Relaxed point defects in Cd7ZnTe8 (F-43m)

Each is one defect in a periodic cell, named by the atoms that it adds and removes. Nearby atoms may have rearranged, and its site needn't be the most stable one. Unless it was free, the lattice is the bulk crystal's, which may come from another functional.

Cu in place of one Cd atom (Cd55CuTe64Zn8, atomic moments summing to 0.7 μB), relaxed in r2SCAN+rVV10:
128
Lattice="-12.9239 0 12.9239 0 12.9239 12.9239 -12.9239 12.9239 0" pbc="T T T"
Cd -6.461 6.462 0.006
Cd -9.751 9.739 0.016
Te -1.469 1.516 1.473
Te -11.432 11.441 1.495
Te -4.824 4.834 1.607
Te -8.093 8.098 1.606
Cd -3.161 0.009 3.167
Cd -12.897 9.733 3.174
Cd -9.743 12.903 3.176
Te -4.82 1.609 4.821
Te -1.602 4.83 4.822
Te -11.314 8.092 4.833
Te -8.09 11.324 4.829
Te -8.007 4.919 4.917
Te -4.91 8.016 4.915
Te -14.459 11.38 4.901
Te -11.376 14.469 4.904
Cd -6.463 0.005 6.463
Cd -12.915 6.458 6.463
Zn -6.459 6.47 6.462
Cd -0.007 6.461 6.46
Cd -9.686 9.696 6.468
Zn -12.919 12.926 6.453
Cd -6.458 12.914 6.462
Cd -16.147 16.16 6.472
Te -4.912 4.919 8.006
Te -8.006 8.018 8.01
Te -11.372 11.379 8.003
Te -14.47 14.475 8.005
Te -8.108 1.605 8.107
Te -11.314 4.831 8.099
Te -14.538 8.083 8.077
Te -1.606 8.096 8.092
Te -17.766 11.311 8.077
Te -4.826 11.328 8.095
Te -8.078 14.544 8.074
Te -11.307 17.771 8.074
Cd -12.911 3.18 9.745
Cd -9.687 6.479 9.689
Cd -12.898 9.694 9.689
Cd -6.465 9.699 9.688
Cd -0.019 9.738 9.75
Cd -16.15 12.945 9.692
Cd -9.689 12.905 9.688
Cd -3.173 12.911 9.748
Cd -19.368 16.157 9.691
Cd -12.94 16.156 9.69
Cd -16.152 19.376 9.693
Te -8.094 4.831 11.312
Te -17.767 8.082 11.305
Te -4.831 8.097 11.316
Te -14.537 11.309 11.306
Te -11.306 14.542 11.304
Te -8.077 17.772 11.306
Te -14.468 4.918 11.375
Te -11.373 8.011 11.372
Te -20.944 11.38 11.383
Te -8.006 11.38 11.373
Te -1.492 11.44 11.429
Te -17.843 14.471 11.371
Te -4.908 14.473 11.376
Te -14.472 17.839 11.375
Te -11.381 20.939 11.378
Te -11.456 1.507 11.458
Cd -16.103 3.187 12.925
Cd -9.74 3.182 12.91
Zn -12.922 6.461 12.921
Cd -6.461 6.46 12.916
Cd -16.153 9.693 12.942
Cd -9.69 9.694 12.899
Cd -3.175 9.744 12.902
Zn -19.393 12.926 12.926
Cd -12.923 12.925 12.922
Zn -6.457 12.929 12.92
Cd -16.156 16.153 12.902
Cd -9.693 16.156 12.94
Zn -12.928 19.392 12.924
Cu -12.926 25.838 12.932
Te -11.376 4.917 14.465
Te -14.472 8.011 14.472
Te -8.078 8.083 14.538
Te -11.309 11.309 14.537
Te -17.84 11.377 14.471
Te -4.906 11.385 14.463
Te -20.941 14.472 14.47
Te -14.541 14.542 14.54
Te -8.01 14.475 14.472
Te -17.769 17.771 14.538
Te -11.378 17.842 14.47
Te -14.473 20.942 14.468
Cd -12.92 3.184 16.101
Cd -19.408 16.147 16.148
Cd -22.617 19.359 16.148
Cd -16.149 19.407 16.148
Cd -19.356 22.619 16.147
Cd -16.153 6.478 16.157
Cd -19.373 9.694 16.157
Cd -12.943 9.693 16.154
Cd -16.156 12.904 16.155
Cd -9.697 12.945 16.153
Cd -12.903 16.154 16.155
Cd -6.474 16.159 16.151
Cd -9.691 19.374 16.152
Te -11.307 8.08 17.766
Te -8.079 11.312 17.767
Te -14.474 11.377 17.839
Te -17.769 14.543 17.768
Te -11.377 14.475 17.844
Te -20.933 17.839 17.836
Te -14.539 17.772 17.768
Te -17.837 20.936 17.835
Cd -16.156 9.697 19.378
Zn -12.931 12.928 19.391
Cd -22.621 16.146 19.355
Cd -16.149 16.149 19.407
Cd -9.693 16.158 19.372
Zn -19.386 19.385 19.381
Cd -22.622 22.618 19.409
Cd -16.145 22.619 19.354
Te -11.389 11.379 20.939
Te -14.473 14.475 20.94
Te -17.84 17.841 20.929
Te -20.935 20.935 20.932
Cd -19.36 16.149 22.617
Cd -22.622 19.406 22.619
Cd -16.149 19.36 22.615
Cd -19.41 22.618 22.619
Cd -9.765 12.926 22.682

Sb in place of one Te atom (Cd28SbTe31Zn4, charge +1), loosely relaxed in r2SCAN+rVV10:
64
Lattice="0 12.9239 0 -12.9239 0 0 0 0 12.9239" pbc="T T T"
Cd -9.705 9.663 0.002
Cd -3.239 9.701 0.007
Cd -9.83 3.367 0.133
Te -4.679 4.949 1.472
Te -11.633 5.008 1.492
Te -1.525 8.104 1.537
Te -1.605 1.59 1.586
Te -8.126 8.039 1.617
Te -4.928 11.345 1.596
Te -11.238 11.366 1.611
Te -8.295 2.221 2.23
Cd -9.758 6.319 3.138
Cd -0.035 3.235 3.239
Cd -3.137 6.527 3.203
Cd -12.812 9.693 3.22
Cd -6.572 9.694 3.218
Cd -3.116 12.843 3.205
Cd -9.837 0.125 3.361
Cd -5.822 3.43 3.429
Sb -8.297 4.287 4.311
Te -11.231 8.028 4.828
Te -4.934 8.019 4.845
Te -8.105 11.375 4.827
Te -4.661 1.48 4.948
Te -1.623 4.884 4.874
Te -1.523 11.275 4.907
Te -11.632 1.485 5.014
Cd -9.767 3.128 6.342
Cd -9.696 9.735 6.428
Cd -3.239 9.673 6.422
Cd -3.115 3.215 6.523
Cd -12.887 6.49 6.471
Zn -0.113 12.822 6.547
Cd -6.472 12.916 6.483
Zn -6.095 6.804 6.808
Te -8.109 1.609 8.048
Te -11.243 4.833 8.025
Te -4.93 4.84 8.022
Te -8.057 8.001 8.007
Te -11.38 11.348 8.029
Te -1.512 1.541 8.106
Te -1.63 8.07 8.069
Te -4.842 11.29 8.073
Cd -9.698 0.004 9.663
Cd -3.235 0.015 9.684
Cd -12.807 3.227 9.695
Cd -6.566 3.229 9.698
Cd -9.706 6.437 9.726
Cd -3.241 6.433 9.665
Cd -6.476 9.673 9.666
Cd 0 9.686 9.685
Te -4.926 1.586 11.348
Te -1.529 4.907 11.276
Te -4.843 8.075 11.292
Te -8.043 11.337 11.349
Te -1.626 11.307 11.304
Te -11.227 1.614 11.37
Te -8.117 4.827 11.371
Te -11.387 8.022 11.357
Zn -6.092 12.545 12.549
Cd -3.127 3.211 12.838
Zn -0.122 6.545 12.825
Cd -6.488 6.499 12.902
Cd -12.903 12.907 12.893

Sb in place of one Te atom (Cd28SbTe31Zn4, charge +3), relaxed in r2SCAN+rVV10:
64
Lattice="0 12.9239 0 -12.9239 0 0 0 0 12.9239" pbc="T T T"
Cd -3.223 9.699 0.01
Cd -9.814 3.341 0.087
Te -11.592 4.976 1.517
Te -4.658 4.984 1.456
Te -1.613 1.599 1.611
Te -8.089 8.073 1.586
Te -1.518 8.092 1.558
Te -11.258 11.342 1.623
Te -4.896 11.344 1.604
Te -8.319 2.14 2.196
Cd -9.751 6.427 3.07
Cd -5.842 3.337 3.233
Cd -3.121 6.527 3.234
Cd -12.855 9.713 3.238
Cd -6.539 9.706 3.222
Cd -3.158 12.885 3.233
Cd -0.036 3.229 3.26
Cd -9.86 0.063 3.389
Sb -8.377 4.236 4.216
Te -11.232 8.022 4.836
Te -4.927 8.011 4.849
Te -8.098 11.342 4.84
Te -1.615 4.872 4.886
Te -1.552 11.302 4.93
Te -11.633 1.462 5.018
Te -4.733 1.542 4.966
Cd -9.769 3.112 6.335
Cd -9.698 9.727 6.449
Cd -3.251 9.668 6.432
Cd -3.125 3.23 6.537
Cd -12.883 6.475 6.479
Cd -6.489 12.896 6.491
Zn -0.122 12.822 6.574
Zn -6.077 6.814 6.821
Te -8.103 1.617 8.047
Te -11.231 4.816 8.021
Te -4.905 4.856 8.049
Te -8.054 7.992 8.016
Te -11.376 11.347 8.035
Te -1.532 1.539 8.106
Te -1.615 8.07 8.07
Te -4.842 11.289 8.083
Cd -9.705 0.007 9.663
Cd -3.242 0.018 9.695
Cd -12.82 3.218 9.688
Cd -6.549 3.242 9.691
Cd -9.705 6.429 9.718
Cd -3.213 6.447 9.686
Cd -6.5 9.691 9.672
Cd 0 9.692 9.686
Te -1.486 4.92 11.312
Te -4.827 8.096 11.28
Te -1.621 11.305 11.309
Te -11.249 1.602 11.361
Te -4.923 1.593 11.358
Te -8.106 4.827 11.365
Te -11.38 8.011 11.36
Te -8.035 11.367 11.361
Zn -6.083 12.558 12.58
Cd -3.111 3.213 12.817
Cd -6.478 6.512 12.858
Zn -0.093 6.567 12.864
Cd -9.718 9.687 12.892
Cd -12.919 12.914 12.901

Sb in place of one Te atom (Cd28SbTe31Zn4, charge +2, atomic moments summing to 0.6 μB), relaxed in r2SCAN+rVV10:
64
Lattice="0 12.9239 0 -12.9239 0 0 0 0 12.9239" pbc="T T T"
Cd -3.23 9.697 0.003
Cd -9.816 3.348 0.114
Te -11.609 4.981 1.512
Te -4.663 4.973 1.461
Te -1.516 8.106 1.549
Te -1.606 1.589 1.597
Te -8.093 8.066 1.595
Te -4.911 11.342 1.599
Te -11.25 11.351 1.612
Te -8.295 2.166 2.211
Cd -9.761 6.412 3.075
Cd -3.124 6.537 3.217
Cd -12.832 9.71 3.231
Cd -6.554 9.71 3.231
Cd -3.149 12.873 3.213
Cd -0.05 3.23 3.258
Cd -9.857 0.094 3.368
Cd -5.83 3.438 3.356
Sb -8.39 4.232 4.241
Te -11.229 8.026 4.839
Te -4.932 8.016 4.845
Te -8.108 11.368 4.832
Te -1.625 4.882 4.881
Te -1.547 11.295 4.916
Te -11.639 1.469 5.01
Te -4.707 1.53 4.956
Cd -9.785 3.097 6.36
Cd -9.689 9.734 6.442
Cd -3.241 9.665 6.427
Cd -3.11 3.219 6.54
Cd -12.886 6.478 6.476
Cd -6.476 12.901 6.485
Zn -0.118 12.819 6.558
Zn -6.076 6.817 6.822
Te -8.1 1.612 8.046
Te -11.238 4.828 8.026
Te -4.916 4.846 8.035
Te -8.054 7.997 8.01
Te -11.378 11.345 8.03
Te -1.513 1.538 8.111
Te -1.619 8.069 8.069
Te -4.839 11.286 8.073
Cd -9.701 0.002 9.66
Cd -3.237 0.011 9.685
Cd -12.81 3.226 9.7
Cd -6.556 3.237 9.698
Cd -9.7 6.432 9.724
Cd -3.219 6.435 9.675
Cd -12.921 9.687 9.686
Cd -6.483 9.679 9.667
Te -4.926 1.583 11.349
Te -1.51 4.91 11.307
Te -4.831 8.082 11.279
Te -1.623 11.305 11.305
Te -11.232 1.607 11.367
Te -8.112 4.824 11.373
Te -11.385 8.01 11.358
Te -8.038 11.349 11.352
Zn -6.091 12.547 12.566
Cd -3.124 3.197 12.83
Cd -6.478 6.503 12.872
Zn -0.107 6.556 12.853
Cd -9.715 9.674 12.901
Cd -12.909 12.906 12.891

Sb in place of one Te atom (Cd56SbTe63Zn8, charge -1), relaxed in r2SCAN+rVV10:
128
Lattice="-12.9239 0 12.9239 0 12.9239 12.9239 -12.9239 12.9239 0" pbc="T T T"
Cd -12.922 12.926 0.004
Te -1.613 1.624 1.624
Te -4.845 4.849 1.611
Te -8.077 8.081 1.613
Te -11.302 11.313 1.623
Te -4.843 1.615 4.846
Te -1.603 4.848 4.847
Te -11.309 8.081 4.846
Te -8.077 11.324 4.846
Te -8.009 4.916 4.916
Te -4.913 8.014 4.912
Te -14.473 11.375 4.917
Te -11.376 14.471 4.943
Zn -6.461 6.467 6.465
Cd -9.691 9.703 6.477
Zn -12.926 12.925 6.456
Cd -16.145 16.156 6.477
Te -4.915 4.915 8.01
Te -8.014 8.014 8.013
Te -11.381 11.382 8.011
Te -14.471 14.47 8.012
Te -8.076 1.614 8.08
Te -11.311 4.85 8.078
Te -14.547 8.081 8.081
Te -1.615 8.076 8.076
Te -17.768 11.304 8.079
Te -4.852 11.312 8.074
Te -8.104 14.543 8.08
Te -11.312 17.75 8.08
Cd -9.691 6.476 9.703
Cd -12.903 9.69 9.688
Cd -6.473 9.695 9.698
Cd -16.156 12.94 9.688
Cd -9.682 12.907 9.687
Cd -19.368 16.155 9.702
Cd -12.938 16.163 9.688
Cd -16.151 19.371 9.698
Te -11.302 1.622 11.311
Te -8.076 4.848 11.32
Te -17.766 8.081 11.299
Te -4.851 8.073 11.313
Te -14.539 11.309 11.307
Te -1.616 11.308 11.308
Te -11.309 14.54 11.301
Te -8.079 17.769 11.292
Te -14.472 4.917 11.378
Te -11.384 8.011 11.375
Te -20.932 11.374 11.376
Te -8.01 11.378 11.377
Te -17.836 14.465 11.374
Te -4.923 14.476 11.37
Te -14.47 17.84 11.377
Te -11.373 20.925 11.37
Zn -12.922 6.454 12.927
Cd -16.157 9.69 12.941
Cd -9.686 9.688 12.903
Zn -19.395 12.926 12.923
Cd -12.921 12.926 12.923
Zn -6.458 12.921 12.921
Cd -16.157 16.158 12.903
Cd -9.69 16.156 12.93
Zn -12.93 19.393 12.922
Cd -16.158 22.613 12.945
Cd -22.616 16.157 12.975
Cd -19.385 19.385 12.961
Te -11.373 4.942 14.477
Te -14.471 8.013 14.468
Te -8.102 8.085 14.536
Te -11.312 11.305 14.535
Te -17.839 11.381 14.464
Te -4.923 11.372 14.476
Te -20.907 14.478 14.475
Te -14.544 14.538 14.537
Te -8.014 14.47 14.469
Te -17.762 17.746 14.534
Te -11.382 17.838 14.467
Te -14.48 20.928 14.479
Cd -12.946 22.619 16.15
Cd -16.151 25.821 16.149
Cd -16.145 6.476 16.157
Cd -19.369 9.703 16.157
Cd -12.938 9.687 16.163
Cd -16.156 12.903 16.162
Cd -9.69 12.928 16.157
Cd -22.615 12.978 16.156
Cd -25.792 16.154 16.158
Cd -19.464 16.215 16.221
Cd -12.914 16.155 16.157
Cd -6.477 16.151 16.151
Cd -22.545 19.297 16.222
Cd -16.191 19.401 16.155
Cd -9.695 19.367 16.151
Cd -19.365 22.579 16.155
Te -11.309 8.079 17.747
Te -17.766 14.535 17.748
Te -8.079 11.292 17.768
Te -14.47 11.376 17.84
Te -11.379 14.467 17.836
Sb -20.928 17.833 17.842
Te -14.556 17.769 17.768
Te -17.836 20.934 17.861
Cd -22.554 16.22 19.296
Zn -19.452 19.324 19.332
Cd -16.151 9.696 19.373
Zn -12.929 12.922 19.393
Cd -19.387 12.957 19.391
Cd -9.696 16.15 19.369
Cd -16.186 16.15 19.403
Cd -25.816 19.388 19.388
Cd -12.936 19.382 19.382
Cd -22.621 22.583 19.402
Cd -16.16 22.61 19.354
Cd -19.389 25.834 19.381
Te -11.375 11.373 20.927
Te -14.478 14.477 20.932
Te -17.838 17.853 20.935
Te -20.924 20.937 20.939
Cd -16.159 12.942 22.616
Cd -12.946 16.15 22.62
Cd -19.368 16.15 22.584
Cd -16.158 19.35 22.611
Cd -22.62 19.4 22.584
Cd -25.826 22.612 22.615
Cd -19.415 22.61 22.61
Cd -22.621 25.822 22.619
Cd -16.152 16.147 25.823
Cd -19.389 19.382 25.834
Cd -22.624 22.617 25.823

Sb in place of one Te atom (Cd56SbTe63Zn8, atomic moments summing to 0.6 μB), relaxed in r2SCAN+rVV10:
128
Lattice="-12.9239 0 12.9239 0 12.9239 12.9239 -12.9239 12.9239 0" pbc="T T T"
Cd -0.001 0.001 0.004
Cd -6.46 6.46 0.001
Te -1.612 1.621 1.624
Te -4.846 4.849 1.619
Te -8.077 8.08 1.622
Te -11.31 11.308 1.617
Cd -9.706 12.945 3.244
Te -4.844 1.617 4.848
Te -11.307 8.08 4.848
Te -1.608 4.847 4.85
Te -8.007 4.917 4.921
Te -4.912 8.012 4.918
Te -8.077 11.318 4.85
Te -14.469 11.38 4.919
Te -11.386 14.464 4.936
Cd -12.929 6.462 6.468
Zn -6.464 6.467 6.467
Cd -16.149 9.696 6.452
Cd -9.693 9.696 6.482
Zn -12.932 12.919 6.473
Cd -16.152 16.156 6.478
Te -4.917 4.915 8.008
Te -8.014 8.013 8.013
Te -11.383 11.378 8.015
Te -14.475 14.48 8.019
Te -8.077 1.616 8.082
Te -11.309 4.849 8.081
Te -14.541 8.082 8.09
Te -1.604 8.072 8.075
Te -17.767 11.316 8.088
Te -4.844 11.312 8.076
Te -8.085 14.528 8.107
Te -11.273 17.75 8.052
Cd -9.693 6.475 9.701
Cd -12.902 9.686 9.701
Cd -6.479 9.694 9.691
Cd -16.155 12.941 9.704
Cd -9.699 12.887 9.71
Cd -19.372 16.156 9.696
Cd -12.931 16.153 9.691
Cd -16.155 19.364 9.685
Te -11.31 1.615 11.299
Te -8.078 4.846 11.316
Te -17.762 8.085 11.316
Te -4.838 8.08 11.303
Te -14.54 11.312 11.316
Te -1.614 11.308 11.308
Te -11.311 14.546 11.317
Te -8.078 17.771 11.31
Te -14.469 4.913 11.381
Te -11.378 8.011 11.382
Te -20.936 11.379 11.379
Te -8 11.38 11.382
Te -17.842 14.482 11.386
Te -4.912 14.477 11.382
Te -14.476 17.844 11.384
Te -11.374 20.932 11.377
Cd -9.715 3.236 12.949
Zn -12.934 6.46 12.923
Cd -6.467 6.475 12.929
Cd -9.698 9.703 12.9
Zn -19.388 12.914 12.922
Cd -12.931 12.923 12.936
Zn -6.457 12.929 12.93
Cd -16.168 16.155 12.925
Cd -9.687 16.157 12.949
Zn -12.921 19.392 12.933
Cd -16.155 22.619 12.946
Cd -16.151 9.689 12.957
Te -11.395 4.934 14.466
Te -14.47 8.012 14.48
Te -8.089 8.102 14.525
Te -11.314 11.316 14.546
Te -17.843 11.384 14.476
Te -4.915 11.38 14.474
Te -20.951 14.458 14.455
Te -8.01 14.474 14.479
Te -11.378 17.842 14.475
Te -14.474 20.934 14.474
Te -14.549 14.552 14.554
Te -17.804 17.775 14.575
Cd -16.151 6.473 16.161
Cd -19.369 9.692 16.163
Cd -12.936 9.684 16.167
Cd -16.165 12.903 16.167
Cd -9.689 12.934 16.164
Cd -19.491 16.142 16.181
Cd -25.81 16.151 16.16
Cd -12.901 16.157 16.168
Cd -6.478 16.154 16.159
Cd -22.549 19.302 16.16
Cd -16.161 19.411 16.172
Cd -9.691 19.364 16.161
Cd -19.362 22.6 16.159
Cd -12.942 22.615 16.16
Cd -16.152 25.825 16.156
Te -11.294 8.068 17.743
Te -8.078 11.3 17.775
Te -14.474 11.382 17.841
Te -11.373 14.474 17.844
Te -17.782 14.56 17.762
Te -14.544 17.771 17.775
Sb -20.935 17.887 17.853
Te -17.827 20.948 17.854
Cd -22.532 16.132 19.303
Cd -16.151 9.691 19.372
Cd -19.385 12.94 19.393
Zn -12.929 12.926 19.391
Cd -16.174 16.162 19.417
Cd -9.692 16.154 19.375
Cd -25.821 19.383 19.38
Zn -19.418 19.36 19.355
Cd -22.619 22.59 19.404
Cd -19.386 25.841 19.388
Te -11.38 11.373 20.924
Te -14.479 14.474 20.93
Te -17.837 17.859 20.941
Te -20.924 20.945 20.95
Cd -16.157 12.942 22.621
Cd -19.357 16.157 22.609
Cd -12.949 16.151 22.615
Cd -22.612 19.401 22.61
Cd -16.154 19.353 22.627
Cd -25.825 22.615 22.619
Cd -19.401 22.615 22.627
Cd -22.622 25.819 22.613
Cd -16.151 16.152 25.835
Cd -22.616 22.614 25.836

Bi in place of one Te atom (BiCd28Te31Zn4, charge +1), relaxed in r2SCAN+rVV10:
64
Lattice="0 12.9239 0 -12.9239 0 0 0 0 12.9239" pbc="T T T"
Cd -3.244 9.705 0.005
Cd -9.81 3.36 0.136
Te -11.631 4.999 1.484
Te -4.67 4.963 1.454
Te -1.528 8.105 1.535
Te -1.612 1.593 1.587
Te -8.131 8.049 1.613
Te -4.928 11.347 1.601
Te -11.242 11.372 1.61
Te -8.265 2.205 2.211
Cd -9.781 6.338 3.123
Cd -0.034 3.235 3.238
Cd -3.137 6.529 3.206
Cd -12.817 9.698 3.214
Cd -6.573 9.695 3.221
Cd -3.105 12.83 3.207
Cd -9.81 0.125 3.342
Cd -5.773 3.327 3.33
Bi -8.211 4.358 4.396
Te -11.248 8.036 4.83
Te -4.938 8.016 4.844
Te -8.11 11.369 4.832
Te -1.625 4.88 4.871
Te -1.521 11.265 4.914
Te -11.63 1.468 4.995
Te -4.648 1.455 4.962
Cd -9.812 3.105 6.368
Cd -9.708 9.733 6.43
Cd -3.248 9.672 6.424
Cd -3.118 3.217 6.523
Cd -12.897 6.492 6.469
Zn -0.114 12.823 6.546
Cd -6.485 12.914 6.489
Zn -6.095 6.8 6.808
Te -11.263 4.84 8.035
Te -4.932 4.838 8.023
Te -8.059 8.002 8.005
Te -11.382 11.351 8.033
Te -1.514 1.541 8.106
Te -8.118 1.606 8.058
Te -1.635 8.073 8.069
Te -4.845 11.292 8.075
Cd -9.704 0 9.674
Cd -3.238 0.015 9.687
Cd -12.816 3.226 9.703
Cd -6.569 3.229 9.699
Cd -9.711 6.441 9.723
Cd -3.248 6.437 9.663
Cd -6.481 9.68 9.67
Cd -0.004 9.688 9.686
Te -4.926 1.59 11.349
Te -1.532 4.914 11.273
Te -4.848 8.078 11.292
Te -1.627 11.309 11.306
Te -11.229 1.619 11.374
Te -8.119 4.832 11.366
Te -11.389 8.024 11.357
Te -8.04 11.347 11.357
Zn -6.1 12.566 12.571
Cd -3.123 3.215 12.828
Zn -0.122 6.545 12.826
Cd -6.499 6.505 12.898
Cd -9.709 9.672 12.92
Cd -12.907 12.914 12.896

Bi in place of one Te atom (BiCd28Te31Zn4, charge +3), relaxed in r2SCAN+rVV10:
64
Lattice="0 12.9239 0 -12.9239 0 0 0 0 12.9239" pbc="T T T"
Cd -9.759 3.169 0.021
Cd -3.21 3.288 0.025
Cd -9.614 9.697 0.039
Zn -0.047 6.433 0.057
Zn -6.491 12.871 0.065
Cd -6.624 6.258 0.243
Cd -12.544 0.315 0.453
Te -1.607 8.12 1.385
Te -4.824 11.325 1.427
Te -8.013 1.536 1.555
Te -11.384 4.915 1.556
Te -1.649 1.651 1.702
Te -4.817 4.787 1.746
Te -8.104 8.076 1.734
Te -11.227 11.24 1.753
Cd -3.226 6.629 3.138
Cd -6.308 9.676 3.167
Cd -0.126 9.666 3.196
Cd -3.243 12.826 3.203
Cd -9.577 0.012 3.331
Cd -6.503 3.177 3.293
Cd -12.899 3.297 3.295
Cd -9.736 6.432 3.288
Te -1.613 5.021 4.82
Te -11.334 1.575 4.917
Te -4.771 1.587 4.856
Te -8.029 4.895 4.933
Te -11.337 8.163 4.851
Te -7.876 11.301 4.873
Te -1.559 11.364 4.931
Te -4.914 7.988 4.955
Zn -12.905 0.005 6.356
Cd -3.215 3.36 6.364
Cd -12.697 6.345 6.386
Cd -9.586 9.718 6.391
Cd -3.253 9.705 6.385
Cd -6.456 0.137 6.477
Cd -9.67 3.24 6.493
Zn -6.483 6.425 6.463
Te -1.439 1.698 7.843
Te -11.239 11.49 7.886
Te -4.912 4.902 7.989
Te -8.04 7.983 7.977
Te -8.037 1.642 8.162
Te -11.276 4.85 8.189
Te -1.747 8.276 8.42
Te -4.75 11.191 8.378
Cd -3.498 0.705 9.307
Cd -12.211 9.409 9.333
Cd -6.404 3.289 9.75
Cd -0.059 3.274 9.743
Cd -9.615 12.893 9.739
Cd -3.385 6.366 9.822
Cd -9.62 6.494 9.767
Cd -6.602 9.511 9.819
Bi -2.244 10.757 10.075
Te -11.363 1.555 11.255
Te -8.126 4.768 11.36
Te -1.562 4.927 11.404
Te -5.107 7.824 11.432
Te -7.999 11.36 11.411
Te -4.92 1.564 11.478
Te -11.333 7.987 11.49
Cd -3.332 9.644 12.592

Bi in place of one Te atom (BiCd28Te31Zn4, charge +2, atomic moments summing to 0.7 μB), relaxed in r2SCAN+rVV10:
64
Lattice="0 12.9239 0 -12.9239 0 0 0 0 12.9239" pbc="T T T"
Cd -9.592 9.683 0.012
Zn -6.43 12.896 0.003
Cd -6.581 6.362 0.146
Zn -0.042 6.42 0.052
Cd -12.65 0.34 0.358
Te -8.007 1.52 1.516
Te -11.381 4.888 1.549
Te -4.815 11.335 1.453
Te -1.566 7.987 1.55
Te -11.331 11.226 1.622
Te -1.684 1.691 1.711
Te -4.84 4.798 1.656
Te -8.099 8.076 1.732
Cd -9.701 0.02 3.197
Cd -6.518 3.208 3.232
Cd -3.243 6.474 3.234
Cd -6.32 9.696 3.19
Cd -3.262 12.854 3.247
Cd -0.007 3.344 3.327
Cd -9.754 6.426 3.279
Cd -0.101 9.686 3.252
Te -8.002 11.333 4.749
Te -4.846 1.617 4.835
Te -11.378 1.565 4.887
Te -8.027 4.908 4.915
Te -4.902 7.987 4.945
Te -11.362 8.115 4.879
Te -1.572 11.37 4.949
Te -1.603 4.994 4.976
Cd -9.552 9.671 6.345
Zn -0.02 0.041 6.402
Cd -6.549 0.102 6.43
Cd -9.749 3.289 6.434
Cd -3.243 3.258 6.434
Zn -6.472 6.437 6.452
Cd -3.289 9.725 6.45
Cd -12.907 6.606 6.613
Te -11.17 11.5 7.817
Te -1.527 1.586 7.951
Te -4.894 4.926 7.999
Te -8.015 7.983 7.987
Te -4.99 11.302 8.038
Te -8.087 1.724 8.089
Te -11.349 4.885 8.137
Te -1.718 8.424 8.473
Cd -3.278 0.059 9.47
Cd -12.145 9.681 9.581
Cd -9.59 0.01 9.685
Cd -6.347 3.22 9.705
Cd -0.09 3.268 9.698
Cd -9.594 6.415 9.699
Cd -6.525 9.648 9.71
Cd -3.34 6.453 9.766
Bi -1.781 10.691 10.633
Te -11.356 1.581 11.225
Te -8.056 4.75 11.331
Te -4.833 1.46 11.364
Te -1.576 4.944 11.382
Te -5.051 7.956 11.372
Te -7.999 11.38 11.387
Te -11.262 7.906 11.48
Cd -3.252 9.536 12.823
Cd -9.728 3.177 12.915
Cd -3.247 3.25 12.869
